Relaxed crystal structures

UCu4Al8 (I4/mmm), relaxed in r2SCAN:
{"group": "I4/mmm", "cell": {"a": 8.785, "c": 5.079}, "sites": [["U", "2a", 0, 0, 0], ["Cu", "8f", 0.25, 0.25, 0.25], ["Al", "8i", 0.3478, 0, 0], ["Al", "8j", 0.2815, 0.5, 0]]}

Th2UAl4 (Immm), relaxed in r2SCAN:
{"group": "Immm", "cell": {"a": 4.276, "b": 19.222, "c": 4.298}, "sites": [["U", "2c", 0.5, 0.5, 0], ["Th", "4g", 0, 0.1887, 0], ["Al", "4g", 0, 0.362, 0], ["Al", "4h", 0, 0.4353, 0.5]]}

Th3Al4 (Immm), relaxed in r2SCAN:
{"group": "Immm", "cell": {"a": 4.342, "b": 19.284, "c": 4.284}, "sites": [["Th", "2c", 0.5, 0.5, 0], ["Th", "4g", 0, 0.1884, 0], ["Al", "4g", 0, 0.3602, 0], ["Al", "4h", 0, 0.4345, 0.5]]}

La3CuAl5 (P-62m), relaxed in r2SCAN:
{"group": "P-62m", "cell": {"a": 7.956, "c": 3.954}, "sites": [["La", "3f", 0.6696, 0, 0], ["Cu", "1b", 0, 0, 0.5], ["Al", "2d", "1/3", "2/3", 0.5], ["Al", "3g", 0.327, 0, 0.5]]}

Th3CuAl5 (P-62m), relaxed in r2SCAN:
{"group": "P-62m", "cell": {"a": 7.546, "c": 4.196}, "sites": [["Th", "3f", 0.6644, 0, 0], ["Cu", "1b", 0, 0, 0.5], ["Al", "2d", "1/3", "2/3", 0.5], ["Al", "3g", 0.3209, 0, 0.5]]}

Th4CuAl7 (P-6m2), relaxed in r2SCAN:
{"group": "P-6m2", "cell": {"a": 8.741, "c": 4.192}, "sites": [["Th", "3j", 0.8337, 0.1663, 0], ["Th", "1c", "1/3", "2/3", 0], ["Cu", "1b", 0, 0, 0.5], ["Al", "3k", 0.1602, 0.8398, 0.5], ["Al", "3k", 0.4985, 0.5015, 0.5], ["Al", "1f", "2/3", "1/3", 0.5]]}

Th4CuAl7H (P3m1), no spin, relaxed in r2SCAN:
{"group": "P3m1", "cell": {"a": 8.725, "c": 4.215}, "sites": [["Th", "3d", 0.8368, 0.1632, 0], ["Th", "1b", "1/3", "2/3", 0.0024], ["Cu", "1a", 0, 0, 0.478], ["Al", "3d", 0.1622, 0.8378, 0.5078], ["Al", "3d", 0.499, 0.501, 0.5006], ["Al", "1c", "2/3", "1/3", 0.4953], ["H", "1a", 0, 0, 0.0779]]}

Sr3CuAl5 (P-62m), relaxed in r2SCAN:
{"group": "P-62m", "cell": {"a": 7.855, "c": 4.493}, "sites": [["Sr", "3f", 0.6729, 0, 0], ["Cu", "1b", 0, 0, 0.5], ["Al", "2d", "1/3", "2/3", 0.5], ["Al", "3g", 0.3222, 0, 0.5]]}

Th4CuAl7 (Fmm2), relaxed in r2SCAN:
{"group": "Fmm2", "cell": {"a": 8.729, "b": 8.415, "c": 15.124}, "sites": [["Th", "8c", 0, 0.2491, 0.3333], ["Th", "8b", 0.25, 0.25, 0.5832], ["Cu", "4a", 0, 0, -0.0003], ["Al", "4a", 0, 0, 0.1603], ["Al", "4a", 0, 0, 0.4983], ["Al", "4a", 0, 0, 0.6665], ["Al", "8d", 0.2475, 0, 0.2507], ["Al", "8d", 0.2407, 0, 0.9197]]}

Th4CuAl7 (R-3m), relaxed in r2SCAN:
{"group": "R-3m", "cell": {"a": 5.66, "c": 27.477}, "sites": [["Th", "6c", 0, 0, 0.187], ["Th", "6c", 0, 0, 0.3131], ["Cu", "3a", 0, 0, 0], ["Al", "3b", 0, 0, 0.5], ["Al", "18h", 0.5021, 0.4979, 0.2521]]}
